Relaxed structures from a DFT study of the reaction SiI3* → SiI2* + I* on Co/Si-terminated CoSi(100) precovered with 7.7 O per nm²

They can include metastable forms and reference structures, such as a clean host or a free molecule. Learned potentials proposed many of the starting structures, and made any amorphous part.

A slab (Co48O9Si48), relaxed in rev-vdW-DF2 with the first 48 atoms held:
105
Lattice="12.4992 0 0 -3.1248 9.3744 0 0 0 25" pbc="T T F"
Co 0 2.219 6
Co 6.25 2.219 6
Co 3.125 5.344 6
Co 9.374 5.344 6
Co 0 8.469 6
Co 6.25 8.469 6
Si 0.983 0 6.055
Si 7.232 0 6.055
Si 4.107 3.125 6.055
Si 10.357 3.125 6.055
Si 0.983 6.25 6.055
Si 7.232 6.25 6.055
Si 4.687 0.58 6.874
Si 10.937 0.58 6.874
Co 2.468 1.562 6.929
Co 8.718 1.562 6.929
Si 1.562 3.704 6.874
Si 7.812 3.704 6.874
Co -0.657 4.687 6.929
Co 5.593 4.687 6.929
Si -1.562 6.829 6.874
Si 4.687 6.829 6.874
Co 2.468 7.812 6.929
Co 8.718 7.812 6.929
Co 4.687 2.468 8.21
Co 10.937 2.468 8.21
Co 1.562 5.593 8.21
Co 7.812 5.593 8.21
Co -1.562 8.718 8.21
Co 4.687 8.718 8.21
Si 0.58 1.562 8.264
Si 6.829 1.562 8.264
Si 3.704 4.687 8.264
Si 9.954 4.687 8.264
Si 0.58 7.812 8.264
Si 6.829 7.812 8.264
Co 5.344 0 9.139
Co 11.594 0 9.139
Si 3.125 0.983 9.084
Si 9.374 0.983 9.084
Co 2.219 3.125 9.139
Co 8.469 3.125 9.139
Si 0 4.107 9.084
Si 6.25 4.107 9.084
Co -0.906 6.25 9.139
Co 5.344 6.25 9.139
Si 3.125 7.232 9.084
Si 9.374 7.232 9.084
Co 0 2.232 10.39
Co 6.247 2.24 10.385
Co 3.134 5.351 10.401
Co 9.369 5.353 10.376
Si 0.981 6.266 10.449
Co 0.015 8.498 10.402
Co 6.238 8.478 10.376
Si 0.974 0.012 10.493
Si 4.11 3.149 10.53
Si 10.351 3.099 10.512
Si 7.232 0.072 10.561
Si 7.224 6.285 10.588
Si 10.867 0.507 11.321
Si 4.744 0.64 11.288
Si 7.758 3.649 11.3
Si 1.537 3.692 11.284
Co -0.686 4.667 11.329
Si -1.606 6.797 11.27
Si 4.723 6.856 11.274
Co 2.475 7.835 11.289
Co 8.745 7.812 11.33
Co 2.431 1.554 11.355
Co 5.656 4.69 11.437
Co 8.755 1.549 11.45
Co 1.505 5.622 12.537
Co 11.127 2.434 12.614
Co 8.126 5.563 12.623
Co 4.572 8.643 12.624
Co -1.509 8.655 12.59
Co 4.546 2.452 12.653
Si 3.594 4.713 12.679
Si 0.642 7.832 12.677
Si 10.174 4.602 12.949
Si 0.752 1.495 12.981
Co 11.541 0.193 13.409
Co 8.391 3.361 13.376
Co 4.987 6.279 13.424
Co -0.847 6.412 13.414
Co 2.129 9.329 13.418
Si 3.168 0.852 13.509
Co 2.13 3.251 13.479
Si 0.08 4.113 13.534
Si 2.955 7.207 13.539
Si 9.08 7.331 13.55
Si 9.067 1.184 13.697
Si 6.089 4.501 13.777
O 10.571 1.549 14.321
O -1.974 7.601 14.327
O -1.275 4.771 14.424
O 7.625 4.765 14.374
O 5.587 9.065 14.398
O 1.883 1.538 14.453
Si 6.234 1.546 14.451
O 5.5 3.066 14.479
Si 6.299 7.572 14.474
O 7.852 1.991 14.646
O 7.921 8.006 14.642
